Relaxed structures from a DFT study of interstitial Co inside the layer in free-standing monolayer 2H-WS2

They can include metastable forms and reference structures, such as a clean host or a free molecule. Learned potentials proposed many of the starting structures, and made any amorphous part.

A slab (CoS72W36, charge +2, net moment 1 μB), relaxed in r2SCAN+rVV10:
109
Lattice="19.0199 0 0 -9.5099 16.4717 0 0 0 19" pbc="T T F"
S -1.576 4.719 7.802
S -7.796 15.491 7.802
S 3.211 1.845 7.871
S 6.363 1.838 7.87
S 9.513 1.832 7.888
S 12.68 1.819 7.937
S 0.041 1.853 7.943
S 1.619 4.602 7.871
S 4.779 4.588 7.873
S 7.938 4.583 7.876
S 11.099 4.572 7.895
S 14.263 4.555 7.917
S -3.185 7.343 7.884
S 3.189 7.335 7.87
S 6.354 7.327 7.875
S 9.512 7.321 7.879
S 12.676 7.318 7.881
S 0.019 7.361 7.87
S -4.755 10.065 7.871
S -1.588 10.071 7.87
S 1.581 10.07 7.873
S 4.759 10.066 7.887
S 7.924 10.07 7.895
S 11.091 10.062 7.881
S -6.327 12.786 7.884
S -3.166 12.805 7.87
S -0.009 12.805 7.88
S 3.141 12.778 7.907
S 6.331 12.816 7.937
S 9.492 12.818 7.916
S -1.583 15.55 7.873
S 1.543 15.547 7.907
S 4.613 15.474 7.883
S -4.71 15.552 7.87
S 15.895 1.78 8.098
S 7.904 15.619 8.097
W 6.364 0.005 9.437
W 1.641 2.777 9.432
W 4.785 2.755 9.437
W 7.931 2.755 9.444
W 0.026 5.539 9.439
W 3.194 5.511 9.437
W 6.357 5.499 9.44
W 9.512 5.496 9.448
W 4.768 8.235 9.444
W 7.931 8.233 9.448
W 11.093 8.234 9.446
W -1.582 8.254 9.439
W 1.602 8.253 9.437
W 14.253 8.25 9.444
W -3.171 10.98 9.438
W -0.009 10.976 9.443
W 12.687 10.963 9.444
W -4.737 13.718 9.439
W -1.593 13.72 9.443
W -6.284 16.469 9.439
W 9.476 0 9.456
W 11.08 2.745 9.469
W 14.23 2.758 9.522
W -1.536 3.099 9.467
W -3.169 5.522 9.46
W 12.678 5.499 9.459
W 3.154 10.951 9.456
W 6.333 10.967 9.469
W 9.518 10.974 9.459
W -7.896 13.711 9.46
W 1.55 13.706 9.466
W 4.695 13.675 9.506
W 7.919 13.688 9.522
W -9.179 16.336 9.467
W 3.097 16.444 9.506
W 5.961 16.252 9.609
Co 17.376 0.881 9.866
S 3.212 1.844 11
S 6.356 1.836 11.007
S 9.487 1.834 11.024
S 0.046 1.856 11.021
S 1.619 4.603 11
S 4.777 4.587 11.002
S 7.93 4.584 11.011
S 11.085 4.588 11.021
S 14.253 4.61 11.04
S 3.184 7.33 11.007
S 6.35 7.319 11.011
S 9.512 7.321 11.014
S 12.675 7.333 11.016
S -3.179 7.361 11.009
S 0.023 7.363 11.003
S 4.748 10.043 11.023
S -4.75 10.068 11.011
S -1.591 10.07 11.008
S 1.569 10.056 11.016
S 7.932 10.05 11.02
S 11.104 10.055 11.016
S 3.106 12.742 11.042
S -6.309 12.782 11.009
S -3.169 12.803 11.008
S -0.031 12.793 11.019
S 9.534 12.782 11.04
S -1.601 15.546 11.016
S 1.494 15.534 11.043
S -4.706 15.554 11.003
S 12.627 1.835 11.06
S 15.77 1.828 11.144
S -1.558 4.748 11.098
S 6.319 12.762 11.059
S -7.762 15.492 11.098
S 7.884 15.488 11.143
S 4.518 15.419 11.198

A slab (CoS72W36, charge +2, net moment 3 μB), relaxed in r2SCAN+rVV10:
109
Lattice="19.0199 0 0 -9.5099 16.4717 0 0 0 19" pbc="T T F"
S -1.584 4.775 7.845
S -7.751 15.456 7.845
S 4.582 15.456 7.846
S 3.192 1.832 7.937
S 6.352 1.835 7.932
S 9.499 1.835 7.933
S 12.658 1.832 7.938
S 1.598 4.593 7.937
S 4.764 4.58 7.937
S 7.925 4.58 7.932
S 11.087 4.58 7.938
S 14.253 4.593 7.937
S 3.18 7.327 7.933
S 6.345 7.318 7.932
S 9.506 7.318 7.932
S 12.67 7.327 7.932
S -3.188 7.375 7.933
S 0.019 7.375 7.933
S -4.749 10.069 7.928
S -1.585 10.079 7.93
S 1.58 10.069 7.928
S 4.754 10.053 7.933
S 7.925 10.055 7.937
S 11.096 10.053 7.932
S -6.301 12.767 7.933
S -3.158 12.804 7.93
S -0.011 12.804 7.93
S 3.132 12.767 7.933
S 6.331 12.791 7.937
S 9.519 12.791 7.937
S -4.698 15.545 7.933
S -1.585 15.55 7.928
S 1.528 15.545 7.933
S 0.002 1.83 7.985
S 15.849 1.83 7.985
S 7.925 15.554 7.985
W 6.368 0.002 9.5
W 9.482 0.002 9.5
Co 17.435 0.915 9.5
W 4.771 2.746 9.5
W 11.08 2.745 9.5
W 1.624 2.767 9.5
W 7.925 2.753 9.5
W 14.227 2.767 9.5
W -1.584 3.157 9.5
W 3.179 5.503 9.5
W 6.346 5.493 9.5
W 9.504 5.493 9.5
W 12.672 5.503 9.5
W -3.179 5.556 9.5
W 0.01 5.556 9.5
W 4.763 8.231 9.5
W 7.925 8.228 9.5
W 11.088 8.231 9.5
W -1.585 8.266 9.5
W 1.602 8.258 9.5
W 14.249 8.258 9.5
W -3.166 10.982 9.5
W -0.003 10.982 9.5
W 3.159 10.955 9.5
W 6.333 10.967 9.5
W 9.518 10.967 9.5
W 12.692 10.955 9.5
W -7.872 13.685 9.5
W -4.728 13.71 9.5
W -1.585 13.722 9.5
W 1.558 13.71 9.5
W 4.703 13.685 9.5
W 7.925 13.681 9.5
W -9.153 16.265 9.5
W 5.984 16.265 9.5
W -6.278 16.446 9.5
W 3.108 16.446 9.5
S 0.002 1.831 11.015
S 15.849 1.83 11.015
S 7.925 15.554 11.015
S 3.193 1.832 11.063
S 6.352 1.835 11.067
S 9.499 1.835 11.067
S 12.658 1.832 11.063
S 1.598 4.593 11.063
S 4.764 4.58 11.062
S 7.925 4.58 11.067
S 11.086 4.58 11.062
S 14.252 4.593 11.063
S 3.181 7.327 11.067
S 6.345 7.318 11.067
S 9.506 7.318 11.067
S 12.67 7.327 11.067
S -3.188 7.375 11.067
S 0.019 7.375 11.067
S -4.749 10.069 11.072
S -1.585 10.079 11.07
S 1.58 10.069 11.072
S 4.754 10.053 11.067
S 7.925 10.055 11.062
S 11.096 10.053 11.067
S -6.301 12.767 11.067
S -3.158 12.804 11.07
S -0.011 12.804 11.07
S 3.132 12.767 11.067
S 6.331 12.79 11.063
S 9.52 12.791 11.063
S -4.697 15.545 11.067
S -1.585 15.55 11.072
S 1.528 15.545 11.067
S -1.584 4.775 11.155
S -7.751 15.456 11.155
S 4.582 15.456 11.155

A slab (CoS72W36, charge +2, net moment 1 μB), relaxed in r2SCAN+rVV10:
109
Lattice="19.0199 0 0 -9.5099 16.4717 0 0 0 19" pbc="T T F"
S 7.538 15.332 7.533
S 12.638 1.846 7.919
S 15.864 1.904 7.896
S 11.058 4.57 7.948
S 14.244 4.589 7.918
S -3.168 7.336 7.914
S 9.488 7.29 7.948
S 12.661 7.309 7.916
S 4.741 10.027 7.937
S 7.919 10.02 7.92
S 11.098 10.039 7.918
S -4.74 10.058 7.913
S -1.571 10.073 7.927
S 1.588 10.059 7.941
S 6.267 12.701 7.854
S -0.004 12.816 7.941
S 3.132 12.788 7.902
S 9.581 12.785 7.896
S 4.624 15.547 7.854
S 1.545 15.563 7.937
S 9.464 1.839 7.986
S -1.568 4.614 7.988
S 1.605 4.613 8.026
S 7.887 4.552 8.012
S 0.014 7.336 7.962
S 3.182 7.31 7.992
S 6.325 7.275 7.987
S -6.297 12.805 7.988
S -3.149 12.814 7.962
S -4.711 15.554 8.026
S -1.587 15.571 7.992
S 6.282 1.842 8.074
S 4.737 4.518 8.074
S 3.11 1.795 8.209
S 0.024 1.85 8.258
S -7.895 15.567 8.259
Co 9.059 16.211 8.68
W 7.886 13.695 9.31
W 6.295 16.452 9.31
W 4.732 13.712 9.429
W 9.519 0.002 9.541
W 12.653 0.01 9.477
W 11.08 2.748 9.517
W 14.245 2.748 9.469
W 9.497 5.482 9.536
W 12.662 5.49 9.491
W 15.82 5.527 9.491
W 4.762 8.241 9.541
W 7.921 8.22 9.517
W 11.087 8.219 9.491
W 14.255 8.229 9.475
W -1.591 8.255 9.497
W 1.59 8.259 9.532
W 12.697 10.935 9.491
W -3.155 10.965 9.497
W 0.009 10.985 9.502
W 3.172 10.983 9.496
W 6.336 10.952 9.477
W 9.503 10.961 9.469
W -1.562 13.717 9.532
W 1.589 13.726 9.496
W 7.912 2.741 9.594
W 17.375 2.84 9.601
W 3.18 5.527 9.605
W 6.331 5.48 9.594
W 0.005 5.555 9.571
W 11.148 13.625 9.601
W -4.696 13.697 9.571
W -3.133 16.461 9.605
W 4.723 2.725 9.681
W 1.546 2.955 9.736
W -6.177 16.331 9.736
W 0.771 0.445 10.451
S 8.096 15.654 10.697
S 15.808 1.779 11.014
S 14.243 4.573 11.046
S 11.083 10.047 11.046
S 3.193 12.824 11.044
S 6.361 12.845 10.968
S 9.445 12.799 11.014
S 4.796 15.556 10.968
S 9.534 1.826 11.117
S 12.684 1.829 11.054
S 7.94 4.583 11.142
S 11.101 4.577 11.081
S -1.661 4.706 11.106
S -3.194 7.349 11.053
S 6.349 7.342 11.117
S 9.515 7.323 11.081
S 12.675 7.317 11.051
S -0.021 7.397 11.1
S 3.181 7.39 11.125
S -4.742 10.03 11.052
S -1.578 10.07 11.066
S 1.594 10.096 11.077
S 4.763 10.095 11.074
S 7.927 10.068 11.054
S -6.265 12.679 11.105
S -3.114 12.753 11.1
S 0.031 12.803 11.077
S -1.519 15.53 11.125
S 1.615 15.548 11.074
S 6.359 1.817 11.194
S 4.754 4.597 11.194
S 1.592 4.785 11.231
S -4.569 15.456 11.231
S 3.056 1.763 11.274
S -0.106 2.295 11.467
S -7.576 15.231 11.466

A slab (CoS72W36, net moment 1 μB), relaxed in r2SCAN+rVV10:
109
Lattice="19.0199 0 0 -9.5099 16.4717 0 0 0 19" pbc="T T F"
S 7.591 15.363 7.511
S 6.279 12.726 7.845
S 4.651 15.545 7.845
S 12.653 1.839 7.9
S 15.882 1.887 7.899
S 11.067 4.57 7.923
S 14.257 4.58 7.903
S -3.165 7.328 7.898
S 0.011 7.326 7.944
S 9.492 7.298 7.923
S 12.667 7.312 7.897
S 4.74 10.033 7.912
S 7.92 10.036 7.899
S -4.745 10.065 7.898
S -1.576 10.07 7.908
S 1.583 10.057 7.917
S 11.096 10.055 7.903
S -3.159 12.816 7.944
S -0.008 12.813 7.917
S 3.135 12.79 7.882
S 9.576 12.809 7.899
S 1.55 15.558 7.912
S 6.281 1.835 8.048
S 9.469 1.835 7.957
S 4.731 4.52 8.048
S -1.558 4.593 7.973
S 1.593 4.593 8.011
S 7.889 4.554 7.982
S 3.175 7.306 7.968
S 6.325 7.282 7.957
S -6.311 12.824 7.972
S -4.735 15.554 8.011
S -1.594 15.567 7.968
S 0.018 1.801 8.222
S 3.106 1.792 8.209
S -7.941 15.585 8.222
Co 9.011 16.183 8.857
W 7.882 13.712 9.321
W 6.306 16.44 9.321
W 4.731 13.712 9.414
W 12.656 0.001 9.455
W 11.086 2.745 9.489
W 14.252 2.74 9.455
W 9.501 5.484 9.504
W 12.669 5.488 9.468
W 15.832 5.518 9.476
W 4.758 8.243 9.51
W 7.921 8.227 9.488
W 11.088 8.226 9.467
W 14.259 8.231 9.455
W -1.59 8.253 9.478
W 1.586 8.257 9.507
W -3.157 10.967 9.478
W 0.005 10.983 9.478
W 3.167 10.981 9.47
W 6.33 10.958 9.455
W 9.5 10.971 9.455
W 12.695 10.95 9.475
W -1.565 13.715 9.507
W 1.585 13.723 9.47
W 0.009 16.47 9.51
W 7.915 2.739 9.56
W -1.623 2.822 9.587
W 0.007 5.548 9.556
W 3.171 5.525 9.581
W 6.331 5.484 9.56
W -7.877 13.654 9.586
W -4.701 13.703 9.556
W -3.139 16.454 9.581
W 4.734 2.732 9.66
W 1.538 2.946 9.738
W -6.188 16.329 9.738
W 0.784 0.452 10.426
S 8.045 15.625 10.779
S 12.684 1.824 11.03
S 15.814 1.77 11.003
S 11.102 4.576 11.049
S 14.249 4.568 11.025
S -3.191 7.344 11.031
S 9.515 7.326 11.049
S 12.676 7.318 11.025
S -4.745 10.035 11.031
S -1.578 10.069 11.043
S 4.758 10.092 11.046
S 7.922 10.072 11.03
S 11.081 10.054 11.025
S 3.185 12.819 11.019
S 6.35 12.837 10.958
S 9.441 12.809 11.003
S 1.61 15.545 11.046
S 4.783 15.551 10.958
S 9.535 1.824 11.083
S 7.941 4.584 11.104
S -1.652 4.687 11.093
S 6.348 7.344 11.083
S -0.02 7.394 11.079
S 3.179 7.389 11.096
S 1.59 10.093 11.051
S -6.276 12.696 11.093
S -3.116 12.756 11.079
S 0.027 12.801 11.051
S -1.521 15.529 11.096
S 6.369 1.817 11.165
S 4.759 4.606 11.165
S 1.591 4.781 11.219
S -4.573 15.457 11.219
S 3.113 1.796 11.252
S -0.101 2.281 11.489
S -7.584 15.242 11.489

A slab (CoS72W36, net moment 3 μB), relaxed in r2SCAN+rVV10:
109
Lattice="19.0199 0 0 -9.5099 16.4717 0 0 0 19" pbc="T T F"
S 7.51 15.271 7.508
S 15.871 1.907 7.92
S 6.263 12.683 7.899
S 9.572 12.745 7.929
S 4.624 15.536 7.886
S 9.467 1.833 8.031
S 12.645 1.84 7.961
S -1.559 4.642 8.02
S 11.064 4.567 7.997
S 14.254 4.594 7.96
S -3.161 7.345 7.968
S 6.32 7.277 8.047
S 9.489 7.285 8.003
S 12.669 7.306 7.969
S 0.017 7.358 8.021
S 4.737 10.027 8
S 7.91 10.006 7.975
S 11.103 10.024 7.966
S -4.734 10.054 7.964
S -1.567 10.079 7.985
S 1.588 10.066 8.005
S -6.289 12.785 7.999
S -3.144 12.809 8.004
S -0.001 12.815 7.994
S 3.132 12.785 7.96
S -4.705 15.542 8.037
S -1.584 15.566 8.034
S 1.548 15.557 7.985
S 6.284 1.84 8.108
S 4.732 4.536 8.123
S 7.886 4.553 8.063
S 1.614 4.667 8.074
S 3.182 7.33 8.057
S 3.106 1.817 8.229
S 0.071 1.948 8.227
S -7.914 15.529 8.214
Co 9.022 16.306 8.509
W 6.3 16.453 9.314
W 7.897 13.647 9.355
W 12.663 0 9.517
W 14.257 2.747 9.5
W -3.189 5.531 9.536
W 12.671 5.484 9.537
W 11.091 8.211 9.542
W 14.261 8.23 9.527
W 6.33 10.949 9.535
W 9.504 10.941 9.515
W 12.702 10.938 9.533
W -3.156 10.968 9.548
W 1.588 13.727 9.548
W 4.74 13.71 9.473
W 7.911 2.735 9.634
W 11.086 2.741 9.559
W -1.619 2.85 9.61
W 6.329 5.479 9.646
W 9.501 5.476 9.585
W 0.006 5.577 9.624
W 4.762 8.248 9.605
W 7.921 8.212 9.574
W -1.589 8.266 9.556
W 1.589 8.272 9.598
W 0.008 10.992 9.562
W 3.172 10.986 9.558
W 11.141 13.589 9.598
W -4.705 13.695 9.594
W -1.564 13.718 9.577
W -3.142 16.453 9.634
W 0.009 16.47 9.585
W 4.721 2.728 9.709
W 3.18 5.549 9.666
W -6.196 16.324 9.72
W 1.545 3.008 9.775
W 0.77 0.514 10.286
S 8.155 15.664 10.642
S 15.83 1.762 11.022
S 6.366 12.845 11.02
S 9.449 12.781 11.047
S 4.826 15.564 10.997
S 12.7 1.825 11.088
S 11.109 4.567 11.124
S 14.257 4.562 11.085
S -1.654 4.689 11.143
S -3.191 7.345 11.104
S 9.521 7.315 11.131
S 12.682 7.309 11.099
S -4.745 10.035 11.101
S 11.091 10.043 11.091
S -1.582 10.08 11.123
S 1.591 10.108 11.142
S 4.764 10.1 11.138
S 7.928 10.061 11.106
S -6.28 12.697 11.138
S -3.129 12.765 11.138
S 0.026 12.813 11.131
S 3.199 12.835 11.094
S 1.621 15.552 11.119
S 6.349 1.808 11.223
S 9.535 1.822 11.157
S 4.753 4.588 11.24
S 7.941 4.572 11.186
S 6.351 7.336 11.174
S -0.026 7.408 11.161
S 3.182 7.402 11.191
S -4.612 15.461 11.246
S -1.533 15.533 11.163
S 3.068 1.765 11.268
S 1.586 4.806 11.295
S -7.66 15.266 11.408
S -0.111 2.267 11.492

A slab (CoS72W36, charge +1), relaxed in r2SCAN+rVV10:
109
Lattice="19.0199 0 0 -9.5099 16.4717 0 0 0 19" pbc="T T F"
S 7.627 15.383 7.527
S 6.284 12.73 7.811
S 3.136 12.791 7.837
S 4.657 15.547 7.811
S 9.471 1.838 7.915
S 12.655 1.841 7.861
S 15.887 1.886 7.873
S -1.557 4.578 7.947
S 7.892 4.555 7.94
S 11.068 4.57 7.882
S 14.256 4.575 7.866
S -3.167 7.324 7.855
S 0.011 7.319 7.9
S 3.177 7.302 7.923
S 6.328 7.282 7.915
S 9.493 7.298 7.882
S 12.664 7.311 7.855
S 4.743 10.033 7.868
S 7.923 10.038 7.861
S -4.75 10.066 7.855
S -1.579 10.069 7.861
S 1.584 10.055 7.87
S 11.091 10.057 7.866
S -6.323 12.833 7.947
S -3.166 12.82 7.901
S -0.01 12.814 7.87
S 9.578 12.814 7.873
S -1.597 15.571 7.924
S 1.551 15.561 7.868
S 6.281 1.84 8.009
S 4.736 4.518 8.009
S 1.597 4.579 7.982
S -4.745 15.564 7.982
S 0.027 1.797 8.208
S 3.11 1.794 8.178
S -7.939 15.594 8.208
Co 9.039 16.198 8.907
W 7.879 13.718 9.301
W 6.31 16.434 9.301
W 12.655 0.004 9.416
W 11.087 2.746 9.449
W 14.252 2.737 9.423
W 12.668 5.488 9.428
W 15.828 5.516 9.437
W 7.922 8.227 9.449
W 11.088 8.225 9.429
W 14.256 8.23 9.412
W -1.591 8.25 9.432
W 12.691 10.948 9.437
W -3.16 10.968 9.432
W 0.004 10.982 9.43
W 3.167 10.981 9.425
W 6.332 10.956 9.416
W 9.497 10.972 9.424
W 1.584 13.723 9.425
W 4.727 13.71 9.377
W 9.519 -0.001 9.467
W 7.918 2.742 9.521
W 0.009 5.544 9.519
W 3.178 5.524 9.541
W 6.335 5.485 9.521
W 9.502 5.485 9.465
W 4.76 8.242 9.467
W 1.587 8.255 9.462
W -4.703 13.706 9.52
W -1.567 13.717 9.462
W -3.137 16.46 9.541
W 4.74 2.736 9.628
W 17.394 2.81 9.57
W 11.131 13.657 9.57
W 1.549 2.937 9.717
W -6.191 16.343 9.717
W 0.79 0.455 10.51
S 8.035 15.619 10.75
S 6.339 12.828 10.927
S 4.77 15.546 10.927
S 9.537 1.824 11.043
S 12.68 1.822 10.995
S 15.81 1.775 10.984
S 11.102 4.576 11.011
S 14.246 4.571 10.989
S -3.192 7.346 10.989
S 6.349 7.346 11.043
S 9.515 7.325 11.011
S 12.676 7.318 10.986
S -0.02 7.396 11.036
S -4.743 10.033 10.989
S -1.579 10.068 10.996
S 1.589 10.092 11.005
S 4.755 10.09 11.003
S 7.918 10.069 10.995
S 11.082 10.05 10.989
S -3.114 12.755 11.036
S 0.026 12.8 11.005
S 3.18 12.816 10.977
S 9.443 12.803 10.985
S 1.607 15.543 11.003
S 6.377 1.819 11.129
S 4.765 4.612 11.129
S 7.944 4.586 11.066
S -1.656 4.698 11.056
S 3.18 7.391 11.053
S -6.269 12.687 11.056
S -1.518 15.529 11.053
S 3.119 1.8 11.239
S 1.6 4.79 11.181
S -4.561 15.46 11.181
S -0.094 2.324 11.473
S -7.544 15.228 11.473

A slab (CoS72W36, charge +1, net moment 2 μB), relaxed in r2SCAN+rVV10:
109
Lattice="19.0199 0 0 -9.5099 16.4717 0 0 0 19" pbc="T T F"
S 7.508 15.315 7.52
S 15.861 1.903 7.918
S 14.247 4.593 7.949
S 11.102 10.04 7.949
S 6.263 12.699 7.884
S 3.13 12.787 7.942
S 9.579 12.783 7.918
S 4.62 15.544 7.884
S 9.464 1.835 8.02
S 12.638 1.844 7.952
S -1.568 4.624 8.009
S 7.886 4.552 8.045
S 11.06 4.57 7.982
S -3.166 7.339 7.952
S 0.013 7.341 7.999
S 3.179 7.314 8.029
S 6.322 7.277 8.02
S 9.488 7.291 7.982
S 12.664 7.311 7.952
S 4.738 10.028 7.974
S 7.917 10.021 7.952
S -4.737 10.059 7.952
S -1.57 10.074 7.969
S 1.587 10.06 7.982
S -6.289 12.8 8.009
S -3.145 12.811 7.999
S -0.003 12.814 7.982
S -1.586 15.566 8.029
S 1.545 15.56 7.975
S 6.284 1.837 8.102
S 4.733 4.522 8.102
S 1.601 4.622 8.05
S -4.706 15.546 8.05
S 3.108 1.794 8.231
S 0.019 1.854 8.252
S -7.894 15.56 8.252
Co 9.042 16.201 8.628
W 7.89 13.692 9.329
W 6.294 16.457 9.329
W 12.655 0.006 9.51
W 11.08 2.747 9.549
W 14.247 2.75 9.495
W 12.664 5.489 9.524
W 15.824 5.526 9.524
W 7.92 8.221 9.549
W 11.087 8.221 9.524
W 14.257 8.231 9.512
W -1.59 8.256 9.537
W 12.699 10.94 9.524
W -3.154 10.965 9.537
W 0.009 10.985 9.544
W 3.171 10.983 9.535
W 6.334 10.955 9.51
W 9.506 10.961 9.495
W 1.588 13.725 9.535
W 4.734 13.713 9.462
W 9.519 0 9.576
W 7.91 2.739 9.624
W -1.635 2.841 9.61
W 3.174 5.526 9.636
W 6.328 5.48 9.624
W 9.498 5.482 9.568
W 0.004 5.555 9.601
W 4.761 8.242 9.576
W 1.588 8.26 9.57
W -7.866 13.633 9.61
W -4.697 13.696 9.601
W -1.562 13.716 9.57
W -3.136 16.456 9.636
W 4.722 2.725 9.703
W 1.534 2.955 9.751
W -6.183 16.321 9.751
W 0.758 0.437 10.378
S 8.096 15.654 10.727
S 15.813 1.771 11.028
S 9.442 12.807 11.028
S 6.369 12.852 10.995
S 4.806 15.56 10.995
S 9.532 1.827 11.149
S 12.689 1.83 11.083
S 11.101 4.576 11.111
S 14.247 4.569 11.076
S -1.656 4.69 11.134
S -3.193 7.344 11.089
S 6.349 7.34 11.149
S 9.515 7.324 11.111
S 12.674 7.317 11.084
S -0.021 7.391 11.136
S -4.745 10.033 11.089
S -1.578 10.069 11.106
S 1.594 10.095 11.118
S 4.766 10.095 11.11
S 7.93 10.072 11.083
S 11.082 10.052 11.076
S -6.276 12.691 11.134
S -3.119 12.756 11.136
S 0.03 12.804 11.118
S 3.197 12.826 11.079
S 1.617 15.55 11.11
S 6.354 1.816 11.22
S 4.75 4.593 11.22
S 7.938 4.582 11.17
S 3.179 7.385 11.159
S -1.524 15.531 11.159
S 3.066 1.769 11.279
S 1.584 4.771 11.259
S -4.585 15.457 11.259
S -0.111 2.255 11.48
S -7.612 15.247 11.48

A slab (CoS72W36, charge +2, net moment 1 μB), relaxed in HSE06:
109
Lattice="18.9535 0 0 -9.4768 16.4142 0 0 0 19" pbc="T T F"
S -1.574 4.705 7.814
S -7.768 15.434 7.815
S 3.195 1.837 7.881
S 6.337 1.83 7.875
S 9.476 1.825 7.889
S 12.631 1.814 7.936
S 14.209 4.544 7.918
S 1.609 4.583 7.881
S 4.758 4.57 7.879
S 7.906 4.566 7.877
S 11.056 4.556 7.895
S -3.175 7.32 7.887
S 0.017 7.335 7.876
S 3.174 7.308 7.875
S 6.328 7.299 7.878
S 9.476 7.295 7.879
S 12.63 7.294 7.882
S -4.739 10.03 7.873
S -1.584 10.036 7.873
S 1.573 10.034 7.875
S 4.739 10.029 7.889
S 7.895 10.032 7.895
S 11.052 10.026 7.882
S -6.304 12.74 7.887
S 3.128 12.733 7.908
S -3.157 12.76 7.873
S -0.01 12.76 7.882
S 6.307 12.767 7.936
S 9.461 12.769 7.918
S 4.595 15.419 7.884
S -4.695 15.497 7.876
S -1.579 15.495 7.875
S 1.535 15.492 7.908
S 0.033 1.842 7.967
S 15.837 1.777 8.098
S 7.878 15.562 8.098
W 6.341 0.004 9.437
W 4.766 2.743 9.44
W 7.901 2.745 9.442
W 1.638 2.769 9.441
W 0.023 5.523 9.444
W 3.179 5.491 9.44
W 6.331 5.479 9.439
W 9.475 5.476 9.444
W -1.579 8.227 9.439
W 1.594 8.225 9.437
W 4.748 8.205 9.442
W 7.901 8.203 9.444
W 11.052 8.204 9.441
W 14.202 8.223 9.441
W -3.161 10.941 9.436
W -0.01 10.939 9.441
W 12.643 10.923 9.441
W -4.721 13.669 9.439
W -1.588 13.672 9.441
W -6.261 16.408 9.444
W 9.442 -0.001 9.453
W 11.038 2.735 9.464
W 14.172 2.753 9.516
W -1.54 3.095 9.48
W -3.162 5.509 9.461
W 12.631 5.482 9.455
W 3.141 10.913 9.453
W 6.308 10.927 9.464
W 9.484 10.933 9.455
W 4.677 13.626 9.502
W 7.891 13.632 9.516
W -7.866 13.657 9.461
W 1.544 13.658 9.462
W -9.146 16.269 9.48
W 3.084 16.387 9.502
W 5.942 16.197 9.601
Co 17.316 0.878 9.858
S 0.045 1.85 11.019
S 3.202 1.836 11.002
S 6.334 1.828 11.003
S 9.452 1.827 11.016
S 1.611 4.59 11.002
S 4.759 4.571 10.998
S 7.9 4.567 11.004
S 11.043 4.572 11.012
S 14.196 4.597 11.032
S -3.172 7.34 11.005
S 0.021 7.342 11.001
S 3.171 7.306 11.003
S 6.326 7.293 11.004
S 9.476 7.295 11.005
S 12.628 7.308 11.008
S -4.735 10.033 11.004
S -1.587 10.036 11.002
S 1.562 10.023 11.01
S 4.729 10.008 11.016
S 7.902 10.013 11.012
S 11.064 10.017 11.008
S -6.285 12.732 11.005
S -0.03 12.749 11.012
S 3.094 12.699 11.035
S 9.5 12.731 11.033
S -3.158 12.757 11.002
S -4.687 15.496 11.001
S -1.595 15.491 11.01
S 1.488 15.48 11.035
S 12.579 1.83 11.05
S 15.713 1.837 11.127
S -1.558 4.745 11.1
S 6.296 12.714 11.051
S -7.726 15.428 11.101
S 7.869 15.425 11.127
S 4.5 15.364 11.186

A slab (CoS72W36, charge +2, net moment 3 μB), relaxed in HSE06:
109
Lattice="18.9535 0 0 -9.4768 16.4142 0 0 0 19" pbc="T T F"
S 3.185 1.827 7.942
S 6.33 1.828 7.937
S 9.465 1.828 7.937
S 12.61 1.827 7.942
S 1.595 4.58 7.942
S 4.748 4.565 7.942
S 7.898 4.565 7.937
S 11.047 4.565 7.942
S 14.2 4.58 7.942
S -1.579 4.765 7.853
S 3.169 7.304 7.937
S 6.323 7.293 7.937
S 9.473 7.293 7.937
S 12.626 7.304 7.937
S -3.177 7.352 7.937
S 0.019 7.352 7.937
S -4.732 10.034 7.933
S -1.579 10.045 7.934
S 1.574 10.034 7.933
S 4.736 10.018 7.937
S 7.898 10.02 7.942
S 11.059 10.018 7.937
S -6.277 12.722 7.937
S 3.119 12.722 7.937
S 6.308 12.743 7.942
S 9.487 12.743 7.942
S -3.146 12.759 7.934
S -0.012 12.759 7.934
S -7.718 15.399 7.853
S 4.56 15.399 7.853
S -4.679 15.49 7.937
S -1.579 15.495 7.933
S 1.521 15.49 7.937
S 0.008 1.828 7.989
S 15.787 1.828 7.989
S 7.898 15.493 7.989
W 6.346 0.002 9.5
W 9.449 0.002 9.5
Co 17.375 0.912 9.499
W 4.756 2.736 9.5
W 7.898 2.744 9.5
W 11.039 2.736 9.5
W 1.622 2.76 9.5
W 14.173 2.76 9.5
W -1.579 3.144 9.5
W -3.169 5.541 9.5
W 0.011 5.54 9.5
W 3.168 5.486 9.5
W 6.324 5.475 9.5
W 9.471 5.475 9.5
W 12.627 5.486 9.5
W -4.754 8.231 9.5
W -1.579 8.239 9.5
W 1.596 8.231 9.5
W 4.746 8.203 9.5
W 7.898 8.2 9.5
W 11.049 8.203 9.5
W -6.305 10.917 9.5
W -3.155 10.945 9.5
W -0.003 10.945 9.5
W 3.147 10.917 9.5
W 6.31 10.928 9.5
W 9.485 10.928 9.5
W -7.842 13.635 9.5
W 4.684 13.635 9.5
W 7.898 13.629 9.5
W -4.71 13.662 9.5
W -1.579 13.674 9.5
W 1.552 13.662 9.5
W -9.122 16.21 9.5
W 5.964 16.21 9.5
W -6.252 16.388 9.5
W 3.094 16.388 9.5
S 0.008 1.828 11.011
S 15.787 1.828 11.011
S 7.898 15.494 11.011
S 3.185 1.827 11.058
S 6.33 1.828 11.063
S 9.465 1.828 11.063
S 12.61 1.827 11.058
S 1.595 4.58 11.058
S 4.748 4.565 11.058
S 7.898 4.565 11.063
S 11.047 4.565 11.058
S 14.2 4.58 11.058
S -1.579 4.765 11.147
S 3.169 7.304 11.063
S 6.323 7.293 11.063
S 9.473 7.293 11.063
S 12.626 7.304 11.063
S -3.177 7.352 11.063
S 0.019 7.352 11.063
S -4.732 10.034 11.068
S -1.579 10.045 11.066
S 1.574 10.034 11.068
S 4.736 10.018 11.063
S 7.898 10.02 11.058
S 11.059 10.018 11.063
S -6.278 12.722 11.063
S 3.119 12.722 11.063
S 6.308 12.743 11.058
S 9.487 12.743 11.058
S -3.146 12.759 11.066
S -0.012 12.759 11.066
S -7.718 15.399 11.147
S 4.561 15.399 11.147
S -4.679 15.49 11.063
S -1.579 15.495 11.068
S 1.521 15.49 11.063
